Relaxed structures: amorphous Si82Na10B8 oxide

A learned potential made each cell by melting and quenching, and DFT then relaxed it at 0 K.

A cell of the glass, with its volume free (B2Na4O63Si29), relaxed in r2SCAN+rVV10:
98
Lattice="10.8554 0 0 0 10.8554 0 0 0 10.8554" pbc="T T T"
O 10.018 2.321 0.232
O 10.03 5.66 0.241
O 8.419 9.107 0.215
O 1.793 9.53 0.178
Si 3.34 9.995 0.348
O 4.702 4.109 0.649
O 6.184 8.236 1.14
Na 6.312 1.948 1.157
Na 6.442 5.794 1.26
Si 7.757 8.563 1.609
O 10.682 7.6 1.672
Si 9.93 2.084 1.83
Si 9.755 6.115 1.836
O 3.885 10.499 1.758
O 10.431 0.533 1.961
O 8.376 7.176 2.121
O 2.583 4.145 2.18
O 8.652 4.86 2.196
O 4.381 2.186 2.341
O 8.402 2.326 2.387
O 2.326 7.294 2.449
Si 4.353 3.986 2.475
O 4.555 5.813 2.536
O 0.149 2.953 2.634
O 6.233 3.849 2.579
O 0.205 5.455 2.667
O 7.655 9.728 2.735
Si 3.671 0.85 2.849
Si 0.884 7.948 2.815
O 2.079 1.079 2.969
Si 7.778 3.768 2.994
Si 1.17 4.177 2.974
O 1.147 9.532 2.985
Si 0.72 0.212 3.059
Si 3.65 6.879 3.319
O 4.299 8.307 3.755
O 4.267 0.131 4.201
O 4.168 3.894 4.214
O 0.333 7.55 4.318
O 10.846 0.629 4.429
Si 7.688 9.704 4.361
O 8.013 3.864 4.601
O 1.544 4.186 4.579
O 3.131 6.259 4.74
O 8.757 8.59 4.798
Si 4.651 9.509 4.767
O 8.213 0.233 5.003
O 6.243 9.392 5.001
Si 3.045 4.64 5.087
Si 9.868 7.539 5.247
O 9.14 6.121 5.337
Si 8.605 4.688 5.852
Si 0.365 0.67 5.969
Na 1.985 7.712 6.073
O 1.624 10.525 6.136
O 3.841 9.314 6.203
B 8.55 0.231 6.335
O 0.869 2.081 6.535
O 9.857 3.903 6.47
O 3.17 4.576 6.707
O 10.509 8.006 6.673
O 9.858 0.22 6.755
O 7.469 4.912 7.012
Si 2.898 10.304 7.106
O 7.541 0.193 7.254
Si 0.077 3.185 7.419
O 3.766 0.72 7.588
O 1.81 6.655 7.934
Si 2.33 5.181 8.003
O 7.014 2.577 8.064
O 1.103 4.111 8.2
Si 10.111 7.765 8.206
Si 7.095 4.147 8.393
O 8.666 8.545 8.417
O 2.2 9.674 8.428
O 10.075 2.389 8.515
O 9.851 6.205 8.537
Si 7.233 1.064 8.566
Si 4.308 1.136 9.061
O 5.768 4.698 9.129
O 5.846 0.648 9.292
O 4.164 2.694 9.279
O 3.189 5.065 9.429
O 0.176 8.415 9.361
O 8.303 4.29 9.49
O 0.161 0.224 9.634
O 6.248 8.694 9.636
Si 1.058 9.743 9.593
O 8.376 0.865 9.696
Si 9.916 1.416 9.759
Si 9.049 5.665 9.84
Si 7.824 8.324 9.762
Si 4.43 4.155 9.929
O 7.836 6.727 10.131
O 3.47 0.404 10.212
Na 1.559 6.632 10.618
B 5.549 8.548 10.808
O 4.2 8.698 10.774

A cell of the glass, with its volume free (B3Na3O64Si29), relaxed in r2SCAN+rVV10:
99
Lattice="11.4085 0 0 0 11.4085 0 0 0 11.4085" pbc="T T T"
O 4.021 1.529 0.148
O 10.584 2.202 0.169
O 3.118 8.165 0.163
O 7.952 2.171 0.254
Si 6.984 0.929 0.526
O 1.615 1.357 0.463
O 11.167 11.014 0.485
O 1.172 6.487 0.726
O 3.1 10.58 1.006
O 7.843 11.021 0.998
Si 2.966 0.789 1.122
Si 6.747 5.211 1.224
O 5.256 9.129 1.228
Si 6.585 8.236 1.346
Si 3.644 9.11 1.359
O 8.345 5.243 1.499
O 6.206 6.695 1.651
O 0.56 8.857 1.707
O 6.046 1.374 1.771
Si 0.501 7.267 1.996
Si 11.358 10.342 1.958
O 5.975 4.077 2.078
O 10.401 6.753 2.232
Si 8.274 10.335 2.434
O 10.587 4.16 2.453
Si 9.557 5.4 2.545
O 7.493 8.919 2.514
O 9.848 10.046 2.468
O 3.056 1.128 2.681
Si 6.176 2.632 2.782
O 3.256 8.512 2.826
O 0.826 11.226 2.95
O 10.045 1.7 3.334
O 1.419 7.027 3.323
O 1.06 2.487 3.423
O 7.666 2.629 3.414
Si 10.984 3.022 3.541
O 7.955 11.39 3.607
Si 1.758 1.003 3.707
B 2.567 7.694 3.691
Si 8.593 1.43 3.965
O 5.139 2.375 3.985
O 8.962 5.484 4.073
O 10.693 3.758 5.002
O 3.005 7.504 4.984
O 1.996 0.73 5.215
Si 9.661 4.938 5.431
O 8.736 1.546 5.537
Si 4.964 2.885 5.484
O 3.702 3.907 5.52
O 6.302 3.67 5.943
O 10.378 6.191 6.187
Si 2.287 7.082 6.376
O 1.875 5.47 6.522
O 0.904 7.932 6.501
O 4.716 1.738 6.623
O 8.678 4.396 6.602
O 9.744 8.763 6.749
Si 2.929 4.277 6.884
Si 10.807 7.554 6.928
Si 8.714 1.123 7.077
Na 1.053 0.936 7.155
Si 7.335 3.664 7.185
O 8.227 10.973 7.175
O 2.585 2.835 7.649
O 3.306 7.405 7.615
O 10.229 1.204 7.658
O 7.648 2.167 7.713
Si 9.105 9.801 7.852
Si 3.947 1.946 8.03
O 3.943 4.929 7.961
O 6.727 4.55 8.366
Na 9.857 5.109 8.534
O 10.773 7.181 8.528
Si 3.852 6.34 8.736
O 10.305 10.443 8.73
O 8.146 8.992 8.906
B 10.384 0.528 8.963
O 3.77 0.575 8.951
O 4.888 2.618 9.227
O 5.342 6.589 9.319
O 7.98 6.439 9.532
O 0.262 0.827 9.58
Si 6.599 5.559 9.584
B 11.009 7.801 9.746
O 9.255 0.906 9.828
O 9.15 3.683 9.817
O 2.741 6.234 9.922
Si 8.326 7.897 10.081
O 0.86 8.088 10.129
Si 4.737 1.26 10.156
O 6.127 0.535 10.596
Si 9.23 2.375 10.64
O 9.91 8.011 10.557
Si 1.985 7.234 10.943
Na 9.329 10.325 10.863
O 6.434 4.954 11.066
Si 0.217 1.033 11.199
O 7.448 8.307 11.363

A cell of the glass, with its volume free (B4Na4O66Si29), relaxed in r2SCAN+rVV10:
103
Lattice="11.3206 0 0 0 11.3206 0 0 0 11.3206" pbc="T T T"
O 5.366 8.399 0.022
O 9.789 1.653 0.113
O 4.789 1.823 0.178
O 7.459 2.064 0.237
O 0.71 6.462 0.202
Si 5.861 6.843 0.186
Si 10.75 5.617 0.471
O 9.472 8.611 0.52
O 4.465 10.785 0.47
Si 10.925 9.327 0.816
B 4.32 0.762 0.904
Si 5.526 9.691 0.999
O 6.966 10.481 1.049
O 11.055 4.131 1.064
Si 8.559 7.376 1.157
O 10.71 10.842 1.327
O 9.605 6.215 1.506
Si 10.005 0.947 1.557
O 5.397 6.215 1.622
O 1.886 2.78 1.821
O 0.332 8.55 2.044
O 3.709 0.971 2.081
Si 0.39 3.279 2.22
O 8.633 0.765 2.376
O 7.581 7.703 2.38
O 10.859 1.937 2.48
O 5.36 9.154 2.516
Si 7.452 11.046 2.53
Si 2.703 1.908 2.907
B 1.228 8.573 3.056
Si 5.738 5.932 3.211
O 2.069 9.638 3.244
O 6.163 0.365 3.314
O 6.976 4.885 3.301
O 7.917 9.778 3.441
Si 6.616 8.646 3.493
O 0.594 4.047 3.639
O 1.797 0.882 3.782
O 4.41 5.271 3.888
O 1.306 7.502 3.938
O 3.409 2.878 3.959
O 9.443 4.393 4.231
O 6.008 7.245 4.153
Si 2.336 10.787 4.351
Si 7.874 4.379 4.558
O 3.899 10.957 4.697
Si 5.51 11.079 4.699
O 7.531 2.816 4.872
Si 3.971 4.066 4.863
Si 10.916 4.34 4.869
O 6.101 9.577 4.965
Si 0.678 7.21 5.387
O 11.235 5.809 5.47
O 5.179 3.438 5.696
O 11.013 8.466 5.749
O 1.515 10.416 5.701
O 5.919 0.859 5.833
O 7.531 5.354 5.799
Si 6.383 2.409 5.93
Na 8.49 9.342 5.856
O 11.097 3.242 6.043
O 2.982 4.589 6.054
Si 0.252 9.813 6.496
O 10.253 10.724 6.536
O 1.743 7.24 6.636
Na 5.518 8.151 6.631
O 7.713 7.647 7.235
Si 7.64 6.062 7.265
O 6.885 2.781 7.426
O 8.357 0.708 7.499
Si 0.226 2.818 7.555
Si 2.827 4.176 7.628
O 1.87 2.866 7.681
Si 9.853 0.177 7.965
O 10.983 1.38 7.966
O 8.868 5.312 8
O 0.703 9.577 8.033
O 6.28 5.608 8.094
Si 1.374 6.77 8.156
O 4.766 9.608 8.204
Si 7.546 1.722 8.441
O 11.11 6.593 8.393
O 4.199 4.066 8.48
O 2.133 5.391 8.452
O 11.022 3.945 8.573
Si 10.204 5.294 8.868
B 3.805 9.96 8.88
Si 5.435 4.839 9.21
O 2.017 7.799 9.248
O 9.707 10.577 9.213
O 6.317 1.173 9.381
Na 8.516 8.719 9.374
O 8.621 2.359 9.496
Si 1.372 9.288 9.463
O 2.723 10.264 9.541
O 6.096 3.71 10.142
O 5.04 6.01 10.339
O 9.854 5.385 10.423
Si 6.108 2.178 10.658
B 8.644 2.042 10.843
O 0.543 9.403 10.807
Na 2.704 6.124 10.891
O 7.48 6.91 11.281

A cell of the glass, with its volume free (B2Na4O65Si30), relaxed in r2SCAN+rVV10:
101
Lattice="11.4501 0 0 0 11.4501 0 0 0 11.4501" pbc="T T T"
Si 9.959 7.376 0.123
O 10.229 5.865 0.586
O 4.988 10.095 0.583
O 3.244 1.029 0.865
Si 9.529 4.439 0.925
O 0.698 0.382 1.058
O 9.796 8.32 1.425
O 3.231 3.77 1.497
O 10.546 3.401 1.648
Si 2.178 0.232 1.801
O 3.896 7.929 1.759
Si 4.209 9.569 1.813
O 2.663 10.172 1.967
O 8.417 4.801 2.079
O 7.548 7.728 2.792
Si 2.603 4.265 2.884
Si 9.141 8.075 2.877
O 2.658 5.892 2.974
Si 3.843 6.991 3.06
O 1.996 0.942 3.24
Si 11.013 3.309 3.2
O 1.05 3.962 3.219
O 5.304 6.268 3.239
O 4.926 9.82 3.307
O 9.824 6.676 3.454
Si 8.913 5.312 3.556
O 11.039 1.812 3.766
O 9.425 9.318 3.82
Si 6.629 6.943 3.895
O 3.52 3.578 4.006
O 9.968 4.199 4.113
O 0.184 10.667 4.114
Si 0.709 0.722 4.21
O 7.604 5.728 4.445
O 3.562 7.919 4.383
Na 0.651 6.676 4.552
Si 4.77 8.998 4.69
Si 10.579 9.692 4.929
O 6.104 8.057 4.974
Si 3.766 3.867 5.559
O 11.192 8.418 5.602
O 1.156 1.03 5.727
O 5.256 3.386 5.905
O 3.533 5.438 5.875
O 4.467 9.956 5.945
O 9.793 10.718 5.932
O 9.552 1.878 6.514
O 2.725 3.037 6.473
O 7.7 3.302 6.684
O 1.002 5.692 6.726
Si 2.119 1.608 6.862
Si 2.508 6.039 6.994
Si 9.675 0.356 7.064
Si 6.228 3.763 7.121
O 3.323 0.571 7.153
B 8.833 2.795 7.239
O 2.776 7.65 7.192
O 6.175 5.387 7.285
Na 10.668 6.986 7.285
Si 4.298 10.747 7.339
O 8.337 0.107 7.923
O 5.768 11.101 7.908
O 10.959 0.302 8.059
O 1.183 1.98 8.166
O 7.528 7.524 8.313
O 3.061 5.408 8.448
O 3.612 9.769 8.45
O 5.713 3.006 8.471
O 9.236 3.136 8.493
Si 2.561 8.544 8.516
Na 0.694 4.328 8.602
Si 6.683 6.16 8.608
B 0.144 1.288 8.748
O 9.81 8.903 8.746
O 1.027 9.017 8.693
Si 7.082 11.264 8.848
O 10.212 5.489 9.072
Si 8.334 8.502 9.337
O 7.567 5.09 9.406
O 5.348 6.623 9.432
Si 9.089 4.465 9.472
Si 11.181 9.066 9.648
O 7.38 9.816 9.58
Si 3.778 6.213 9.66
O 4.345 1.052 9.771
Si 5.593 2.106 9.815
O 3.032 7.658 9.818
O 6.862 1.078 9.863
O 11.295 1.507 10.087
O 1.947 0.136 10.239
Na 5.166 8.98 10.272
O 2.667 2.821 10.582
O 11.057 10.388 10.551
Si 3.059 1.214 10.715
O 8.59 7.679 10.71
O 11.235 7.836 10.69
Si 0.452 0.244 10.927
O 9.054 3.814 10.985
O 3.661 5.305 10.97
O 5.21 3.115 11.066
Si 3.724 3.757 11.42
